Relaxed point defects in ScMoO4 (P-1)

Each is one defect in a periodic cell, named by the atoms that it adds and removes. Nearby atoms may have rearranged, and its site needn't be the most stable one. Unless it was free, the lattice is the bulk crystal's, which may come from another functional.

One Sc vacancy (Mo16O64Sc15, net moment 1 μB), relaxed in r2SCAN:
95
Lattice="-0.1057 -11.1839 0.1136 -9.8911 -0.2343 5.4321 0.3451 -16.5868 -10.0571" pbc="T T T"
Sc -2.153 -18.631 -8.572
Sc -2.149 -24.023 -8.53
O -3.346 -20.211 -7.852
O -3.409 -25.709 -7.754
O -3.614 -17.296 -7.749
O -3.608 -22.894 -7.607
O -0.837 -16.089 -7.047
O -0.884 -21.64 -6.928
O -1.039 -13.156 -6.919
O -1.175 -18.787 -6.8
Sc -2.074 -14.758 -6.151
Sc -2.332 -20.443 -6.106
Mo 0.118 -11.797 -6.072
Mo -4.758 -23.255 -6.016
Mo 0.038 -17.466 -6.036
Mo -4.71 -17.529 -5.855
Sc -7.167 -26.054 -5.842
O -3.392 -13.181 -5.392
O -3.51 -18.748 -5.294
O -8.311 -18.788 -5.191
O -3.499 -16 -5.232
O -3.638 -21.665 -5.001
O -8.35 -21.627 -5.01
O -8.501 -27.251 -4.88
O -5.7 -22.871 -4.528
O -1.093 -17.411 -4.493
O -1.047 -11.856 -4.542
O -5.91 -17.505 -4.372
O -1.098 -9.111 -4.366
O -1.081 -14.691 -4.34
O -5.871 -14.864 -4.244
O -6.022 -20.235 -4.137
Mo -4.644 -15.99 -3.676
Mo -4.803 -21.38 -3.503
Mo -9.583 -16.077 -3.501
Sc -2.395 -13.04 -3.466
Mo -9.45 -21.695 -3.438
Sc -2.372 -18.577 -3.362
Sc -7.286 -18.646 -3.276
O -3.451 -14.712 -2.813
O -3.439 -9.03 -2.829
O -8.536 -14.84 -2.653
O -8.321 -20.308 -2.621
O -3.865 -17.417 -2.594
O -3.772 -11.789 -2.564
O -8.78 -17.507 -2.489
O -8.774 -22.941 -2.349
O -0.871 -4.998 -2.112
O -0.997 -10.571 -1.987
O -5.755 -10.602 -1.907
O -5.864 -16.216 -1.765
O -6.013 -13.399 -1.757
O -1.325 -13.306 -1.801
O -1.276 -7.707 -1.794
O -6.214 -18.909 -1.566
Sc -2.343 -14.991 -1.091
Sc -7.37 -14.889 -1.137
Mo -4.951 -12.248 -1.054
Sc -2.394 -9.308 -1.109
Mo -0.162 -11.98 -0.97
Sc -7.166 -9.416 -1.046
Mo -4.923 -6.402 -0.847
O -3.684 -13.301 -0.286
O -3.665 -7.64 -0.278
O -8.445 -13.25 -0.171
O -8.577 -18.911 -0.08
O -3.655 -4.943 -0.138
O -8.569 -16.165 0.018
O -3.861 -10.554 0.031
O -8.536 -10.547 0.069
O -1.275 -0.772 0.398
O -5.965 -11.908 0.509
O -1.224 -6.292 0.469
O -6.038 -6.437 0.731
O -1.246 -3.621 0.671
O -6.199 -14.804 0.831
O -1.466 -9.225 0.752
O -6.154 -9.262 0.886
Mo -4.932 -4.833 1.306
Mo -9.693 -16.157 1.578
Mo -9.727 -10.567 1.575
Mo -4.833 -10.357 1.56
Sc -7.477 -7.696 1.636
Sc -7.407 -13.108 1.689
O -8.497 -14.8 2.363
O -8.524 -9.273 2.436
O -8.75 -6.338 2.487
O -8.869 -11.96 2.574
O -5.948 -5.092 3.142
O -6.043 -10.68 3.207
O -6.269 -2.184 3.301
O -6.281 -7.865 3.351
Sc -7.375 -3.845 3.974
Mo -9.879 -6.596 4.429
O -8.678 -7.803 4.802
